Relaxed surfaces of Mo2C4Sc2HNb (R3m)

Miller indices refer to the conventional cell with roughly a = 3.1 Å, c = 38.2 Å. A slab's termination, or an adsorbate's site, needn't be the most stable one. Unless it was free, the lattice is the bulk crystal's, which may come from another functional.

A (1 0 -1 10) slab (20 C, 5 H, 10 Mo, 5 Nb and 10 Sc atoms), relaxed in PBEsol with the first 10 atoms held:
50
Lattice="3.1151 0 0 0 15.5778 0 0 0 23.9449" pbc="T T F"
C 0 0.058 11.934
C 0 6.4 11.856
Nb 1.558 7.841 11.939
H 0 9.394 11.942
Mo 1.558 1.566 11.969
C 0 3.069 12.008
Sc 1.558 4.693 11.962
Mo 1.558 10.924 11.962
Sc 1.558 14.015 11.979
C 0 12.301 12.089
C 0 3.394 7.36
H 0 6.456 7.387
Sc 1.558 1.528 7.501
Sc 1.558 10.933 7.548
C 0 12.594 7.5
C 0 15.522 7.533
Nb 1.558 4.722 7.574
C 0 9.181 7.598
Mo 1.558 7.866 7.762
Mo 1.558 14.019 7.783
C 1.558 4.825 9.626
C 1.558 1.52 9.745
H 1.558 7.825 9.694
C 1.558 14.079 9.722
Mo 0 0.08 9.831
Sc 0 3.128 9.755
Nb 0 6.313 9.775
Mo 0 9.371 9.76
C 1.558 10.76 9.839
Sc 0 12.408 9.822
Mo 0 3.052 14.106
Sc 0 6.301 14.131
C 1.558 7.949 14.123
Mo 0 12.427 14.117
C 1.558 1.6 14.18
C 1.558 4.625 14.224
Nb 0 9.398 14.169
H 1.558 10.927 14.216
Sc 0 15.566 14.158
C 1.558 13.857 14.261
Mo 1.558 4.674 16.166
Nb 1.558 10.957 16.226
Mo 1.558 13.983 16.262
Sc 1.558 1.567 16.41
C 0 3.158 16.402
Sc 1.558 7.788 16.415
C 0 9.577 16.408
C 0 6.107 16.456
C 0 15.236 16.527
H 0 12.531 16.622

A (10-17) slab (20 C, 5 H, 10 Mo, 5 Nb and 10 Sc atoms), relaxed in PBEsol with the first 18 atoms held:
50
Lattice="3.1151 0 0 -1.5575 14.1925 0 0 0 26.7447" pbc="T T F"
C 0 13.288 11.369
Sc 0 0.706 11.575
C 1.558 2.41 11.736
Nb 0 3.82 12.041
H 1.558 5.353 12.286
Mo 0 6.862 12.542
C 1.558 8.203 12.882
Sc 0 9.913 13.04
C 1.558 11.521 13.247
Mo 0 13.006 13.516
C 0 0.292 13.787
Sc 1.558 1.903 13.993
C 0 3.607 14.154
Nb 1.558 5.017 14.459
H 0 6.55 14.704
Mo 1.558 8.059 14.96
C 0 9.4 15.3
Sc 1.558 11.109 15.457
H 1.558 3.455 7.723
C 1.558 5.941 8.011
Mo 0 4.628 8.153
Sc 0 7.615 8.2
C 1.558 9.235 8.412
Mo 0 10.582 8.915
C 1.558 12.071 8.905
Sc 0 13.626 9.126
C 0 1.155 9.263
Nb 1.558 2.502 9.581
H 0 4.089 9.909
Mo 1.558 5.718 10.188
C 0 7.087 10.442
Sc 1.558 8.692 10.675
C 0 10.332 10.837
Mo 1.558 11.868 11.193
C 0 12.697 15.718
Mo 1.558 14.133 15.865
C 1.558 1.481 16.214
Sc 0 3.155 16.376
C 1.558 4.765 16.61
Nb 0 6.215 16.84
H 1.558 7.716 17.089
Mo 0 9.298 17.349
C 1.558 10.542 17.782
Sc 0 12.343 17.934
Mo 1.558 1.235 18.135
C 1.558 13.923 18.145
C 0 2.62 18.639
Sc 1.558 4.248 18.849
Nb 1.558 7.372 19.029
C 0 6.021 19.098
